Relaxed point defects in ZrLa2O5 (C2/c)

Each is one defect in a periodic cell, named by the atoms that it adds and removes. Nearby atoms may have rearranged, and its site needn't be the most stable one. Unless it was free, the lattice is the bulk crystal's, which may come from another functional.

One O vacancy (La24O59Zr12), relaxed in r2SCAN:
95
Lattice="-3.1215 8.4505 -7.4057 -3.1215 -8.4505 -7.4057 -18.0183 0 -14.8128" pbc="T T T"
La -23.156 -2.684 -27.164
O -21.293 1.427 -26.179
O -20.479 -1.822 -24.07
O -20.449 3.574 -24.079
La -18.644 -0.181 -23.454
O -16.756 1.393 -22.462
Zr -21.13 2.792 -22.216
O -19.632 1.365 -21.944
O -19.658 -7.044 -21.472
O -19.667 4.162 -21.474
O -19.63 -1.633 -21.443
La -17.721 2.971 -20.966
La -17.582 -2.603 -20.904
O -15.941 -0.766 -20.357
La -20.037 -5.552 -19.677
La -20.01 0.127 -19.743
O -18.087 -4.284 -19.312
O -18.08 1.354 -19.273
O -18.1 6.98 -19.28
O -12.26 1.4 -18.78
O -18.207 4.258 -18.823
O -18.118 -1.404 -18.747
Zr -16.629 -5.649 -18.522
Zr -16.617 0.005 -18.498
Zr -16.667 5.591 -18.409
O -15.104 -4.257 -18.268
O -15.099 1.391 -18.247
O -15.137 -1.37 -17.752
O -15.132 4.225 -17.788
O -15.17 -7.015 -17.743
La -13.178 -0.185 -17.268
La -13.243 5.466 -17.279
O -11.418 -2.087 -16.68
O -17.3 0.766 -16.658
O -11.488 3.577 -16.66
La -15.521 -2.97 -16.051
La -15.524 2.597 -16.144
La -9.619 -0.143 -16.047
O -13.584 -4.193 -15.583
O -13.569 1.401 -15.585
O -13.539 7.066 -15.562
O -13.643 -1.445 -15.078
O -7.77 1.376 -15.079
O -13.766 4.146 -15.031
Zr -12.132 -2.835 -14.786
Zr -18.008 0.008 -14.813
Zr -12.168 2.793 -14.805
O -16.488 -1.387 -14.553
O -10.614 1.428 -14.559
O -10.601 -4.217 -14.538
O -10.643 -7.083 -14.053
O -10.663 -1.462 -14.05
O -10.739 4.178 -14.032
La -8.716 -2.676 -13.572
La -14.613 0.126 -13.572
La -8.76 2.942 -13.599
O -6.94 -0.752 -12.968
O -12.83 1.981 -12.954
O -12.832 -3.594 -12.941
La -11.019 -5.476 -12.36
La -11.052 0.113 -12.337
La -10.971 5.774 -12.332
O -9.073 -4.285 -11.885
O -9.122 1.341 -11.87
O -9.009 6.978 -11.893
O -9.148 -1.414 -11.368
O -9.105 4.23 -11.409
Zr -7.615 -5.656 -11.103
Zr -7.644 -0.018 -11.116
Zr -7.575 5.614 -11.117
O -6.128 -4.243 -10.847
O -11.975 -1.479 -10.807
O -6.126 1.39 -10.838
O -6.19 -1.372 -10.366
O -6.148 -7.012 -10.346
O -6.143 4.251 -10.327
La -4.233 -0.161 -9.878
La -10.102 2.655 -9.878
La -4.197 5.466 -9.858
La -4.198 -5.709 -9.825
O -8.319 0.777 -9.256
La -6.625 -2.96 -8.661
La -6.525 2.66 -8.625
O -4.583 1.442 -8.164
O -4.556 7.079 -8.175
O -4.769 -4.162 -8.119
O -4.691 -1.453 -7.717
O -4.627 4.194 -7.652
Zr -3.195 -2.791 -7.459
Zr -8.99 0.012 -7.406
O -7.478 -1.381 -7.095
La -5.588 0.155 -6.162
O -3.657 -3.652 -5.599
O -3.803 2.019 -5.551
O -2.943 -1.447 -3.445
